Relaxed structures from a DFT study of a free-standing 0.79 nm diameter [100] nanowire of Mo3Al (Pm-3n); 16 atoms per repeat

They can include metastable forms, forms that only their symmetry keeps from distorting, and reference structures, such as a clean host or a free molecule. Many lattices were held, and may come from another functional.

A wire (4 Al and 12 Mo atoms), relaxed in PBEsol:
16
Lattice="4.9501 0 0 0 18.2 0 0 -9.1 15.7617" pbc="T F F"
Al 2.455 5.238 4.971
Mo 3.632 2.882 5.13
Mo 1.332 2.783 5.16
Mo 4.941 4.965 6.025
Al 4.936 7.463 7.204
Al 4.915 2.428 7.353
Mo 2.493 3.973 7.401
Mo 2.472 6.407 7.473
Mo 2.426 1.632 7.564
Mo 0.019 5.027 8.46
Mo 1.267 2.732 9.634
Mo 1.16 7.294 9.561
Mo 3.743 2.788 9.692
Mo 3.81 7.264 9.657
Al 2.444 5.069 10.005
Mo 4.905 4.853 10.801

A wire (4 Al and 12 Mo atoms), relaxed in PBEsol:
16
Lattice="4.9501 0 0 0 18.2 0 0 -9.1 15.7617" pbc="T F F"
Al 2.475 5.233 4.97
Mo 1.327 2.827 5.146
Mo 3.623 2.827 5.146
Mo 0 4.961 6.025
Al 0 7.461 7.198
Al 0 2.427 7.357
Mo 2.475 3.972 7.401
Mo 2.475 6.405 7.469
Mo 2.475 1.634 7.579
Mo 0 5.03 8.459
Mo 1.148 7.285 9.603
Mo 3.802 7.285 9.603
Mo 1.237 2.763 9.667
Mo 3.713 2.763 9.667
Al 2.475 5.073 10.004
Mo 0 4.852 10.797

A wire (4 Al and 12 Mo atoms), relaxed in r2SCAN:
16
Lattice="4.9501 0 0 0 18.2 0 0 -9.1 15.7617" pbc="T F F"
Al 2.475 5.224 4.95
Mo 1.332 2.811 5.124
Mo 3.618 2.811 5.124
Mo 0 4.986 6.008
Al 0 7.481 7.207
Al 0 2.456 7.357
Mo 2.475 3.959 7.391
Mo 2.475 6.422 7.445
Mo 2.475 1.601 7.592
Mo 0 5.04 8.471
Mo 1.143 7.306 9.62
Mo 3.807 7.306 9.62
Mo 1.237 2.742 9.689
Mo 3.713 2.742 9.689
Al 2.475 5.074 9.976
Mo 0 4.838 10.83

A wire (4 Al and 12 Mo atoms, net moment 3.7 μB), relaxed in r2SCAN:
16
Lattice="4.9501 0 0 0 18.2 0 0 -9.1 15.7617" pbc="T F F"
Al 2.475 5.204 4.965
Mo 1.338 2.787 5.099
Mo 3.612 2.787 5.099
Mo 0 4.971 6.023
Al 0 7.466 7.226
Al 0 2.449 7.352
Mo 2.475 3.959 7.397
Mo 2.475 1.603 7.526
Mo 2.475 6.407 7.459
Mo 0 5.034 8.472
Mo 1.137 7.332 9.642
Mo 3.813 7.332 9.642
Mo 1.238 2.742 9.689
Mo 3.713 2.742 9.689
Al 2.475 5.079 9.983
Mo 0 4.906 10.828
